Relaxed structures from a DFT study of these cases:
- (benzene)(1,3-cyclohexadiene)ruthenium adsorbed on bare W(110)
- the reaction Ru(C6H6)(chd) → C12H13Ru* + H* (by C-H scission; Ru(C6H6)(chd) = (benzene)(1,3-cyclohexadiene)ruthenium) on bare W(110)

They can include metastable forms and reference structures, such as a clean host or a free molecule. Learned potentials proposed many of the starting structures, and made any amorphous part.

A slab (C12H14RuW64), relaxed in r2SCAN+rVV10 with the first 32 atoms held:
91
Lattice="10.9511 0 0 -3.6504 10.3248 0 0 0 27.5" pbc="T T F"
W 0.913 1.291 6
W 3.65 1.291 6
W 6.388 1.291 6
W 9.126 1.291 6
W 0 3.872 6
W 2.738 3.872 6
W 5.476 3.872 6
W 8.213 3.872 6
W -0.913 6.453 6
W 1.825 6.453 6
W 4.563 6.453 6
W 7.301 6.453 6
W -1.825 9.034 6
W 0.913 9.034 6
W 3.65 9.034 6
W 6.388 9.034 6
W 0 0 8.235
W 2.738 0 8.235
W 5.476 0 8.235
W 8.213 0 8.235
W -0.913 2.581 8.235
W 1.825 2.581 8.235
W 4.563 2.581 8.235
W 7.301 2.581 8.235
W -1.825 5.162 8.235
W 0.913 5.162 8.235
W 3.65 5.162 8.235
W 6.388 5.162 8.235
W -2.738 7.744 8.235
W 0 7.744 8.235
W 2.738 7.744 8.235
W 5.476 7.744 8.235
W 0.912 1.291 10.487
W 3.649 1.292 10.476
W 6.387 1.294 10.468
W 9.121 1.293 10.486
W -0.004 3.875 10.486
W 2.732 3.868 10.466
W 5.467 3.878 10.478
W 8.213 3.872 10.473
W 1.831 6.445 10.483
W -0.917 6.453 10.468
W 4.556 6.458 10.48
W 7.292 6.459 10.478
W -1.827 9.035 10.476
W 0.92 9.029 10.478
W 3.66 9.032 10.483
W 6.39 9.041 10.465
W 0 0.003 12.63
W 5.45 0.024 12.63
W 8.198 0.009 12.631
W 1.822 2.58 12.63
W 4.556 2.571 12.629
W 7.288 2.576 12.643
W 10.036 2.583 12.649
W 6.434 5.13 12.636
W -1.825 5.176 12.643
W 0.9 5.174 12.631
W -2.73 7.753 12.629
W -0.031 7.76 12.63
W 2.728 0.007 12.654
W 3.661 5.162 12.725
W 5.48 7.734 12.724
W 2.691 7.777 12.717
C 5.242 5.975 14.555
C 2.721 6.189 14.687
C 4.199 8.281 14.685
H 6.123 5.352 14.835
C 3.936 5.341 14.922
C 5.404 7.418 14.921
H 4.28 9.309 15.049
H 1.779 5.771 15.051
C 2.92 7.617 15.083
H 3.872 4.346 15.341
H 6.322 7.811 15.339
H 2.07 8.218 15.384
Ru 4.103 6.783 16.619
H 2.885 4.703 18.102
H 1.712 6.916 18.102
H 5.656 8.631 18.096
H 3.177 8.994 18.098
C 3.475 5.599 18.277
C 2.782 6.841 18.264
C 5.01 7.775 18.274
C 3.608 8.012 18.262
H 5.276 4.554 18.753
H 6.601 6.436 18.764
C 4.714 5.411 19.13
C 5.601 6.675 19.133
H 4.412 5.149 20.152
H 5.736 7.05 20.155

A slab (C12H14RuW64), relaxed in r2SCAN+rVV10 with the first 32 atoms held:
91
Lattice="10.9511 0 0 -3.6504 10.3248 0 0 0 27.5" pbc="T T F"
W 0.913 1.291 6
W 3.65 1.291 6
W 6.388 1.291 6
W 9.126 1.291 6
W 0 3.872 6
W 2.738 3.872 6
W 5.476 3.872 6
W 8.213 3.872 6
W -0.913 6.453 6
W 1.825 6.453 6
W 4.563 6.453 6
W 7.301 6.453 6
W -1.825 9.034 6
W 0.913 9.034 6
W 3.65 9.034 6
W 6.388 9.034 6
W 0 0 8.235
W 2.738 0 8.235
W 5.476 0 8.235
W 8.213 0 8.235
W -0.913 2.581 8.235
W 1.825 2.581 8.235
W 4.563 2.581 8.235
W 7.301 2.581 8.235
W -1.825 5.162 8.235
W 0.913 5.162 8.235
W 3.65 5.162 8.235
W 6.388 5.162 8.235
W -2.738 7.744 8.235
W 0 7.744 8.235
W 2.738 7.744 8.235
W 5.476 7.744 8.235
W 5.499 3.889 10.442
W 4.54 6.437 10.447
W 0.942 1.289 10.496
W 3.667 1.299 10.483
W 6.396 1.286 10.483
W 9.128 1.292 10.472
W 0.018 3.859 10.493
W 2.742 3.862 10.486
W 8.224 3.873 10.466
W 1.815 6.449 10.469
W -0.933 6.466 10.496
W 7.294 6.455 10.481
W -1.852 9.03 10.498
W 0.916 9.028 10.471
W 3.643 9.038 10.481
W 6.38 9.023 10.491
W 7.331 2.577 12.629
W 10.023 2.616 12.631
W 4.614 2.665 12.616
W 0.935 5.14 12.643
W 6.414 5.148 12.603
W 3.631 5.184 12.607
W 9.112 5.181 12.64
W 0.014 7.704 12.632
W 2.709 7.747 12.634
W 5.441 7.667 12.631
W -0.811 10.304 12.642
W 8.204 0.033 12.702
W 10.893 0.031 12.65
W 1.865 10.279 12.728
W 1.847 2.544 12.808
W 8.185 7.781 12.827
C 3.515 1.886 14.353
C 4.039 0.471 14.492
C 6.455 8.377 14.482
C 5.949 9.801 14.507
H 5.2 0.486 14.633
H 4.326 2.675 14.632
H 4.808 9.797 14.648
Ru 1.364 0.141 14.818
H 5.675 7.606 14.778
H 1.702 2.995 14.97
H 8.172 7.174 15.147
C 7.755 8.192 15.141
C 2.257 2.034 15.182
C 10.218 0.355 15.534
C -0.307 10.13 15.616
H 9.759 1.332 15.654
H -0.016 9.087 15.757
C -2.866 8.982 16.31
C 7.354 10.151 16.593
C 2.649 1.996 16.664
C 3.351 0.635 16.904
H 3.315 2.836 16.898
H -2.156 8.583 17.025
H 4.387 0.788 17.237
H 1.762 2.107 17.291
H 0.212 0.371 17.515
H 2.848 0.088 17.706

A slab (C12H14RuW64), relaxed in r2SCAN+rVV10 with the first 32 atoms held:
91
Lattice="10.9511 0 0 -3.6504 10.3248 0 0 0 27.5" pbc="T T F"
W 0.913 1.291 6
W 3.65 1.291 6
W 6.388 1.291 6
W 9.126 1.291 6
W 0 3.872 6
W 2.738 3.872 6
W 5.476 3.872 6
W 8.213 3.872 6
W -0.913 6.453 6
W 1.825 6.453 6
W 4.563 6.453 6
W 7.301 6.453 6
W -1.825 9.034 6
W 0.913 9.034 6
W 3.65 9.034 6
W 6.388 9.034 6
W 0 0 8.235
W 2.738 0 8.235
W 5.476 0 8.235
W 8.213 0 8.235
W -0.913 2.581 8.235
W 1.825 2.581 8.235
W 4.563 2.581 8.235
W 7.301 2.581 8.235
W -1.825 5.162 8.235
W 0.913 5.162 8.235
W 3.65 5.162 8.235
W 6.388 5.162 8.235
W -2.738 7.744 8.235
W 0 7.744 8.235
W 2.738 7.744 8.235
W 5.476 7.744 8.235
W 0.905 1.282 10.462
W 3.639 1.3 10.482
W 6.386 1.292 10.475
W 9.122 1.293 10.482
W 0.01 3.864 10.486
W 2.728 3.877 10.485
W 5.467 3.879 10.48
W 8.211 3.872 10.468
W -0.902 6.442 10.48
W 1.837 6.452 10.48
W 4.566 6.461 10.463
W 7.302 6.453 10.474
W -1.827 9.034 10.471
W 0.911 9.038 10.466
W 3.646 9.039 10.482
W 6.387 9.033 10.485
W 5.466 0.009 12.645
W 4.598 2.555 12.644
W 7.292 2.583 12.646
W 10.023 2.579 12.618
W 6.403 5.166 12.623
W 9.103 5.159 12.633
W -2.739 7.747 12.645
W 5.48 7.746 12.629
W -0.009 7.768 12.624
W 2.737 7.766 12.623
W -0.917 10.314 12.622
W 7.294 10.323 12.63
W 8.207 0.002 12.651
W 1.821 2.561 12.731
W 3.642 5.172 12.713
W 0.874 5.215 12.756
C 3.377 3.388 14.541
H 4.259 2.762 14.824
C 3.579 4.821 14.905
C 2.389 5.667 14.862
C 2.074 2.765 14.969
C 1.041 5.072 15.027
H 2.499 6.709 15.156
H 2.082 1.749 15.348
H 4.53 5.194 15.265
C 0.979 3.644 15.352
H 0.267 5.71 15.437
H 0.006 3.208 15.568
Ru 2.39 4.197 16.762
H 3.676 2.069 18.021
C 3.323 3.065 18.281
H 2.143 6.558 18.274
C 2.482 5.534 18.413
C 1.915 3.196 18.537
H 5.28 3.887 18.499
H 1.222 2.362 18.555
C 1.46 4.546 18.603
H 4.541 6.061 18.636
H 0.402 4.778 18.664
C 4.32 3.931 19.02
C 3.822 5.385 19.105
H 4.498 3.517 20.021
H 3.735 5.709 20.15

A slab (C12H14RuW64), relaxed in r2SCAN+rVV10 with the first 32 atoms held:
91
Lattice="10.9511 0 0 -3.6504 10.3248 0 0 0 27.5" pbc="T T F"
W 0.913 1.291 6
W 3.65 1.291 6
W 6.388 1.291 6
W 9.126 1.291 6
W 0 3.872 6
W 2.738 3.872 6
W 5.476 3.872 6
W 8.213 3.872 6
W -0.913 6.453 6
W 1.825 6.453 6
W 4.563 6.453 6
W 7.301 6.453 6
W -1.825 9.034 6
W 0.913 9.034 6
W 3.65 9.034 6
W 6.388 9.034 6
W 0 0 8.235
W 2.738 0 8.235
W 5.476 0 8.235
W 8.213 0 8.235
W -0.913 2.581 8.235
W 1.825 2.581 8.235
W 4.563 2.581 8.235
W 7.301 2.581 8.235
W -1.825 5.162 8.235
W 0.913 5.162 8.235
W 3.65 5.162 8.235
W 6.388 5.162 8.235
W -2.738 7.744 8.235
W 0 7.744 8.235
W 2.738 7.744 8.235
W 5.476 7.744 8.235
W 0.896 1.272 10.44
W 3.622 1.28 10.463
W 6.373 1.301 10.482
W 9.103 1.303 10.471
W 0.017 3.865 10.48
W 2.753 3.873 10.493
W 5.481 3.872 10.528
W 8.192 3.885 10.499
W -0.889 6.447 10.461
W 1.846 6.438 10.482
W 4.585 6.444 10.481
W 7.319 6.456 10.467
W -1.819 9.024 10.477
W 0.917 9.025 10.47
W 3.65 9.036 10.473
W 6.384 9.034 10.466
W 8.195 0.015 12.622
W -0.879 2.532 12.581
W 0.028 7.719 12.638
W 2.757 7.747 12.617
W -2.715 7.77 12.604
W 5.485 7.784 12.6
W -0.902 10.296 12.616
W 1.814 10.301 12.627
W 7.298 10.314 12.615
W 1.818 2.531 12.735
W 4.555 2.492 12.689
W -1.768 5.144 12.656
W 0.917 5.151 12.655
W 7.265 2.596 12.827
W 3.673 5.15 12.754
W 6.439 5.275 12.764
C 7.84 4.446 14.422
C 2.185 4.242 14.508
H 6.545 6.281 14.545
H 7.997 2.13 14.619
H 8.898 4.778 14.713
C 2.193 2.77 14.827
H 1.249 4.762 14.838
Ru 5.286 3.712 14.872
C 7.425 3.093 14.952
C 6.716 5.265 15.049
H 3.424 6.027 14.987
C 3.404 4.933 15.087
C 3.474 2.296 15.448
H 1.318 2.452 15.404
H 3.591 1.219 15.515
C 6.86 3.051 16.257
C 3.941 4.474 16.35
C 3.997 3.071 16.518
C 7.046 5.548 16.509
H 7.984 6.114 16.575
H 6.706 2.066 16.69
H 6.271 6.171 16.959
H 4.287 5.169 17.103
C 7.157 4.182 17.223
H 4.458 2.632 17.395
H 8.155 4.045 17.657
H 6.455 4.131 18.059

A slab (C12H14RuW64), relaxed in r2SCAN+rVV10 with the first 32 atoms held:
91
Lattice="10.9511 0 0 -3.6504 10.3248 0 0 0 27.5" pbc="T T F"
W 0.913 1.291 6
W 3.65 1.291 6
W 6.388 1.291 6
W 9.126 1.291 6
W 0 3.872 6
W 2.738 3.872 6
W 5.476 3.872 6
W 8.213 3.872 6
W -0.913 6.453 6
W 1.825 6.453 6
W 4.563 6.453 6
W 7.301 6.453 6
W -1.825 9.034 6
W 0.913 9.034 6
W 3.65 9.034 6
W 6.388 9.034 6
W 0 0 8.235
W 2.738 0 8.235
W 5.476 0 8.235
W 8.213 0 8.235
W -0.913 2.581 8.235
W 1.825 2.581 8.235
W 4.563 2.581 8.235
W 7.301 2.581 8.235
W -1.825 5.162 8.235
W 0.913 5.162 8.235
W 3.65 5.162 8.235
W 6.388 5.162 8.235
W -2.738 7.744 8.235
W 0 7.744 8.235
W 2.738 7.744 8.235
W 5.476 7.744 8.235
W 0.921 1.3 10.461
W 3.653 1.291 10.473
W 6.402 1.281 10.483
W 9.138 1.289 10.478
W -0.006 3.876 10.485
W 2.738 3.872 10.483
W 5.476 3.87 10.473
W 8.211 3.874 10.468
W 4.557 6.442 10.461
W -0.918 6.457 10.478
W 1.819 6.457 10.485
W 7.293 6.461 10.48
W -1.835 9.039 10.481
W 0.91 9.035 10.468
W 3.655 9.023 10.478
W 6.377 9.042 10.483
W 2.751 0.008 12.629
W 5.447 0.01 12.629
W 1.831 2.586 12.625
W 4.561 2.582 12.649
W 7.282 2.605 12.629
W 10.026 2.599 12.63
W 6.385 5.147 12.629
W 3.648 5.155 12.625
W 9.117 5.165 12.646
W -2.709 7.723 12.644
W 2.717 7.749 12.63
W -0.005 7.752 12.646
W 0.012 0.003 12.69
W 0.908 5.166 12.651
W 5.476 7.731 12.689
W 8.198 0.011 12.757
C 9.731 0.47 14.772
C 4.622 8.734 14.768
C 5.823 7.881 14.97
C 7.285 9.948 14.97
C 4.732 10.202 14.954
H 9.818 1.506 15.098
H 3.675 8.306 15.094
H 0.883 0.099 15.343
H 5.673 6.874 15.34
C 7.091 8.534 15.271
H 7.575 0.448 15.395
H 7.974 7.91 15.432
Ru 5.915 9.361 16.757
H -0.381 1.236 18.183
H 4.195 7.654 18.171
C 9.975 0.346 18.375
C 4.824 8.519 18.369
H 6.668 7.278 18.492
C 6.227 8.269 18.517
H -2.826 9.37 18.498
C 7.043 9.44 18.521
H 8.153 1.414 18.69
H 3.187 9.852 18.701
C 8.691 0.579 19.144
C 4.162 9.638 19.146
H 8.928 0.892 20.169
H 3.961 9.304 20.171

A slab (C12H14RuW64), relaxed in r2SCAN+rVV10 with the first 32 atoms held:
91
Lattice="10.9511 0 0 -3.6504 10.3248 0 0 0 27.5" pbc="T T F"
W 0.913 1.291 6
W 3.65 1.291 6
W 6.388 1.291 6
W 9.126 1.291 6
W 0 3.872 6
W 2.738 3.872 6
W 5.476 3.872 6
W 8.213 3.872 6
W -0.913 6.453 6
W 1.825 6.453 6
W 4.563 6.453 6
W 7.301 6.453 6
W -1.825 9.034 6
W 0.913 9.034 6
W 3.65 9.034 6
W 6.388 9.034 6
W 0 0 8.235
W 2.738 0 8.235
W 5.476 0 8.235
W 8.213 0 8.235
W -0.913 2.581 8.235
W 1.825 2.581 8.235
W 4.563 2.581 8.235
W 7.301 2.581 8.235
W -1.825 5.162 8.235
W 0.913 5.162 8.235
W 3.65 5.162 8.235
W 6.388 5.162 8.235
W -2.738 7.744 8.235
W 0 7.744 8.235
W 2.738 7.744 8.235
W 5.476 7.744 8.235
W 0.888 1.273 10.439
W 3.635 1.285 10.464
W 6.364 1.308 10.493
W 9.099 1.301 10.473
W 0.004 3.872 10.477
W 2.753 3.864 10.503
W 8.195 3.883 10.497
W -0.884 6.447 10.46
W 1.849 6.435 10.488
W 4.587 6.448 10.474
W 7.325 6.458 10.464
W -1.82 9.025 10.471
W 0.919 9.025 10.468
W 3.651 9.038 10.473
W 6.386 9.037 10.467
W 5.476 3.876 10.552
W 8.193 0.018 12.628
W -0.893 2.539 12.58
W 1.789 2.489 12.641
W 0.04 7.716 12.637
W -2.716 7.773 12.603
W 2.765 7.761 12.618
W 5.499 7.774 12.599
W -0.905 10.266 12.603
W 1.794 10.308 12.631
W 7.283 10.308 12.618
W -1.769 5.148 12.671
W 0.944 5.169 12.671
W 6.443 5.264 12.729
W 4.51 2.482 12.771
W 7.257 2.604 12.802
W 3.691 5.198 12.764
H 8.132 2.244 14.524
C 2.36 4.358 14.5
C 7.947 4.577 14.484
C 2.6 2.87 14.575
H 9.057 4.857 14.694
H 1.651 2.285 14.771
C 7.549 3.188 14.923
Ru 5.465 3.825 14.893
H 1.391 4.704 14.926
H 6.768 6.408 14.852
C 3.532 5.07 15.127
H 3.519 6.162 15.068
C 6.917 5.384 15.236
C 3.713 2.383 15.41
H 3.809 1.305 15.489
C 6.992 3.01 16.222
C 4.088 4.568 16.364
H 6.822 1.982 16.536
C 4.149 3.169 16.514
C 7.249 5.443 16.728
H 8.211 5.957 16.857
H 4.414 5.244 17.142
H 6.505 6.05 17.248
C 7.303 4.017 17.303
H 4.57 2.717 17.403
H 8.288 3.798 17.733
H 6.587 3.901 18.122

A slab (C12H14RuW64), relaxed in r2SCAN+rVV10 with the first 32 atoms held:
91
Lattice="10.9511 0 0 -3.6504 10.3248 0 0 0 27.5" pbc="T T F"
W 0.913 1.291 6
W 3.65 1.291 6
W 6.388 1.291 6
W 9.126 1.291 6
W 0 3.872 6
W 2.738 3.872 6
W 5.476 3.872 6
W 8.213 3.872 6
W -0.913 6.453 6
W 1.825 6.453 6
W 4.563 6.453 6
W 7.301 6.453 6
W -1.825 9.034 6
W 0.913 9.034 6
W 3.65 9.034 6
W 6.388 9.034 6
W 0 0 8.235
W 2.738 0 8.235
W 5.476 0 8.235
W 8.213 0 8.235
W -0.913 2.581 8.235
W 1.825 2.581 8.235
W 4.563 2.581 8.235
W 7.301 2.581 8.235
W -1.825 5.162 8.235
W 0.913 5.162 8.235
W 3.65 5.162 8.235
W 6.388 5.162 8.235
W -2.738 7.744 8.235
W 0 7.744 8.235
W 2.738 7.744 8.235
W 5.476 7.744 8.235
W 0.897 1.283 10.449
W 7.327 6.473 10.45
W 3.627 1.285 10.471
W 6.356 1.291 10.471
W 9.109 1.308 10.474
W 0.003 3.873 10.484
W 2.756 3.872 10.489
W 5.468 3.869 10.534
W 8.203 3.877 10.489
W 1.85 6.437 10.489
W -0.889 6.459 10.452
W 4.579 6.45 10.483
W -1.82 9.037 10.479
W 0.912 9.027 10.474
W 3.651 9.027 10.467
W 6.383 9.039 10.472
W 10.893 0.026 12.628
W 0.9 5.22 12.642
W 0.016 7.737 12.632
W 2.764 7.736 12.637
W -2.707 7.787 12.622
W 5.477 7.756 12.646
W 1.805 10.278 12.605
W 4.518 10.3 12.613
W 1.782 2.545 12.658
W 7.274 2.501 12.719
W 9.995 2.564 12.656
W -1.827 5.235 12.68
W 6.44 5.26 12.673
W -0.913 10.306 12.657
W 4.525 2.478 12.768
W 3.691 5.137 12.819
H 6.961 8.676 13.718
C 8.534 3.38 14.413
C 7.895 4.803 14.402
C 2.071 4.33 14.511
C 2.866 1.999 14.637
Ru 5.775 3.823 14.61
C 1.698 2.902 14.74
H 1.204 5.021 14.728
H 2.663 0.957 14.942
H 9.555 3.295 14.858
H 7.456 1.534 15.209
C 7.494 2.627 15.212
C 3.295 4.818 15.186
C 4.099 2.505 15.341
H 0.916 2.684 15.462
H 3.272 5.827 15.583
C 8.025 5.523 15.736
H 7.388 6.411 15.734
H 4.607 1.735 15.914
C 4.076 3.835 15.883
H -1.895 5.873 15.875
C 6.937 3.333 16.336
H 4.441 4.036 16.884
C 7.629 4.558 16.88
H 6.419 2.715 17.068
H 8.523 4.249 17.439
H 6.98 5.061 17.603

A slab (C12H14RuW64), relaxed in r2SCAN+rVV10 with the first 32 atoms held:
91
Lattice="10.9511 0 0 -3.6504 10.3248 0 0 0 27.5" pbc="T T F"
W 0.913 1.291 6
W 3.65 1.291 6
W 6.388 1.291 6
W 9.126 1.291 6
W 0 3.872 6
W 2.738 3.872 6
W 5.476 3.872 6
W 8.213 3.872 6
W -0.913 6.453 6
W 1.825 6.453 6
W 4.563 6.453 6
W 7.301 6.453 6
W -1.825 9.034 6
W 0.913 9.034 6
W 3.65 9.034 6
W 6.388 9.034 6
W 0 0 8.235
W 2.738 0 8.235
W 5.476 0 8.235
W 8.213 0 8.235
W -0.913 2.581 8.235
W 1.825 2.581 8.235
W 4.563 2.581 8.235
W 7.301 2.581 8.235
W -1.825 5.162 8.235
W 0.913 5.162 8.235
W 3.65 5.162 8.235
W 6.388 5.162 8.235
W -2.738 7.744 8.235
W 0 7.744 8.235
W 2.738 7.744 8.235
W 5.476 7.744 8.235
W 5.481 3.878 10.429
W 0.92 1.273 10.503
W 3.638 1.304 10.476
W 6.387 1.298 10.475
W 9.128 1.293 10.468
W 0.018 3.86 10.489
W 2.736 3.879 10.473
W 8.211 3.876 10.481
W -0.931 6.448 10.477
W 4.564 6.447 10.472
W 1.811 6.457 10.467
W 7.281 6.457 10.458
W -1.825 9.008 10.488
W 3.653 9.031 10.487
W 6.394 9.046 10.467
W 0.907 9.054 10.473
W 8.189 0.027 12.635
W 10.926 0.023 12.63
W 4.582 2.642 12.573
W 7.307 2.56 12.627
W 0.919 5.151 12.646
W 3.625 5.22 12.612
W 2.696 7.775 12.646
W 10.029 2.591 12.653
W 6.392 5.128 12.698
W 9.127 5.118 12.652
W 0.018 7.704 12.716
W 8.099 7.753 12.7
W -0.886 10.294 12.717
W 1.826 10.31 12.694
W 1.83 2.599 12.791
W 5.428 7.781 12.772
C 3.463 1.986 14.445
C 3.954 0.591 14.548
H 4.309 2.76 14.574
C 7.779 5.778 14.578
Ru -1.228 8.403 14.591
H 5.085 0.567 14.667
C 5.317 5.947 14.702
C 6.698 8.014 14.804
C 6.498 5.123 14.859
H 8.651 5.152 14.871
C 5.376 7.403 14.902
C 2.194 2.416 15.016
H 4.358 5.492 14.995
C 7.941 7.216 14.978
H 6.748 9.021 15.213
H 0.7 0.873 15.304
H 2.219 3.432 15.405
H 6.454 4.172 15.377
H 4.62 7.879 15.516
C -0.35 10.019 15.539
C 1.45 1.418 15.891
H 8.365 7.306 16.005
H 0.393 9.369 16.04
C 2.395 0.403 16.538
H 0.897 1.96 16.662
H -1.832 9.998 17.118
H 3.036 0.931 17.262
